Relaxed surfaces of Cu2SnSSe2 (Cc)

Miller indices refer to the conventional cell with roughly a = 6.9 Å, b = 12.0 Å, c = 6.9 Å, beta = 109.3°. A slab's termination, or an adsorbate's site, needn't be the most stable one. Unless it was free, the lattice is the bulk crystal's, which may come from another functional.

A (001) slab (8 Cu, 4 S, 8 Se and 4 Sn atoms), relaxed in r2SCAN with the first 12 atoms held:
24
Lattice="6.8818 0 0 -3.4409 5.9517 0 0 0 24.8635" pbc="T T F"
Cu 0.062 0.981 10.384
Cu 3.393 2.862 10.387
Sn 0.032 4.894 10.416
S 2.226 1.045 11.112
Se -1.228 2.844 11.235
Se 2.455 4.928 11.213
Cu -1.213 3.09 13.631
Cu 2.338 4.97 13.628
Sn 2.308 1.058 13.66
S -2.38 4.907 14.356
Se 4.731 1.024 14.457
Se 1.048 3.108 14.48
Sn 4.566 0.946 6.608
Cu 1.084 3.006 7.789
Cu -2.272 4.915 7.787
S -0.06 4.899 7.931
Se -0.013 0.958 7.959
Se 3.406 2.927 7.966
Cu 4.638 0.998 16.907
Cu 1.066 2.907 16.919
Sn -2.349 4.987 16.964
S -0.085 1.073 17.542
Se 3.344 2.867 17.692
Se 0.092 4.962 17.68

A (13-1) slab (16 Cu, 8 S, 16 Se and 8 Sn atoms), relaxed in r2SCAN with the first 24 atoms held:
48
Lattice="7.9257 0 0 1.9968 10.3358 0 0 0 25.0381" pbc="T T F"
Cu 4.009 1.732 10.384
Sn 2.103 5.165 10.452
Cu 6.057 5.174 10.539
Cu 8.043 8.607 10.521
Cu 7.972 1.863 10.57
Sn 4.089 8.686 10.559
Se 6.002 0.607 11.154
S 7.895 4.031 11.266
Se 2.039 0.759 11.37
Se 4.147 3.937 11.358
Se 6.133 7.419 11.41
S 1.956 7.537 11.353
Cu 2.032 7.462 13.628
Sn 6.055 0.559 13.696
Cu 2.083 0.568 13.783
Cu 4.07 4.001 13.765
Sn 8.042 4.08 13.803
Cu 5.995 7.593 13.814
Se 4.026 6.337 14.398
S 5.919 9.761 14.51
S 5.909 2.932 14.597
Se 7.989 6.489 14.614
Se 2.17 9.667 14.602
Se 2.16 2.814 14.654
Sn 5.946 2.857 6.73
Sn 5.921 9.824 6.772
Cu 2.147 2.801 7.916
Se 2.013 5.171 7.862
Cu 7.903 6.329 7.881
Cu 4.014 6.446 7.911
Cu 1.996 9.819 7.953
S 4.035 1.696 8.128
Se 7.975 1.796 8.137
Se 5.927 5.155 8.118
S 3.883 8.647 8.077
Se 7.92 8.637 8.085
Cu 6.049 2.864 16.969
Sn 4.021 6.232 16.978
Cu 2.015 9.817 17.035
Cu 1.979 2.997 17.088
Cu 8.072 6.274 17.063
Sn 6.055 9.793 17.087
Se 8.003 1.736 17.61
S 3.94 8.654 17.706
Se 4.018 1.888 17.819
S 1.995 5.169 17.774
Se 6.121 5.101 17.86
Se 8.105 8.531 17.883

A (110) slab (16 Cu, 8 S, 16 Se and 8 Sn atoms), relaxed in r2SCAN with the first 20 atoms held:
48
Lattice="8.8743 0 0 0.0291 10.5269 0 0 0 25.7349" pbc="T T F"
Cu 6.123 2.444 10.793
Cu 1.7 7.707 10.793
Se 5.224 4.638 11.25
Se 0.802 9.901 11.25
Cu 2.495 0.946 11.891
Cu 6.947 6.209 11.891
Se 1.625 3.168 12.229
Se 6.076 8.431 12.229
Cu 3.404 4.691 12.829
Cu 7.856 9.955 12.829
Se 7.039 1.715 12.906
Se 2.616 6.978 12.906
Cu 8.627 3.318 13.747
Cu 4.204 8.581 13.747
S 3.341 0.17 13.866
S 7.793 5.434 13.866
Sn 5.222 1.683 14.684
Sn 0.8 6.946 14.684
S 4.165 3.988 14.865
S 8.617 9.251 14.865
Se 1.476 0.205 7.036
Cu 2.458 8.978 8.069
S 2.528 3.869 8.186
S 6.82 9.339 8.151
Cu 2.799 1.644 8.388
Sn 4.771 5.186 8.739
Cu 7.718 7.526 8.804
Sn 8.73 0.22 9.015
S 7.729 2.483 9.186
S 3.436 7.544 9.297
Sn 0.816 3.859 9.914
Sn 5.111 9.239 10.028
Se 4.217 1.099 10.181
Se 8.751 6.222 10.292
Sn 1.565 0.191 15.721
Sn 5.999 5.581 15.71
Cu 2.28 4.047 15.935
Se 5.194 8.022 15.924
Se 0.549 2.539 15.957
Cu 7.177 9.336 16.649
Se 1.69 6.077 16.936
Se 5.901 0.89 16.993
Cu 3.119 7.978 16.964
Cu 7.343 2.747 17.075
Cu 8.419 6.671 17.87
Se 6.907 4.871 17.959
Se 1.939 9.63 18.089
Se 8.506 8.835 18.591

A (010) slab (8 Cu, 4 S, 8 Se and 4 Sn atoms), relaxed in r2SCAN with the first 8 atoms held:
24
Lattice="6.8818 0 0 -2.3295 6.488 0 0 0 24.3971" pbc="T T F"
Cu -1.103 5.746 11.229
Sn 3.473 2.533 11.305
Se -0.986 3.331 11.272
S 1.061 6.474 11.293
Se 6.818 0.109 13.092
Cu 2.228 5.748 13.11
Cu -0.048 2.504 13.338
Se 2.213 3.353 13.355
Se 3.385 0.136 7.124
Se 5.657 3.289 7.158
Cu -0.855 5.448 7.784
Cu 3.668 2.367 7.876
Cu -0.114 2.608 9.095
S 2.137 3.252 9.226
Sn 2.299 5.801 9.154
Se 0.159 0.175 9.288
S 5.678 3.239 15.133
Se 3.592 0.116 15.151
Sn -1.163 5.743 15.174
Cu 3.475 2.564 15.281
Cu 2.623 5.378 16.646
S 4.518 6.447 17.16
Se 2.328 3.17 17.262
Sn -0.219 2.573 17.549
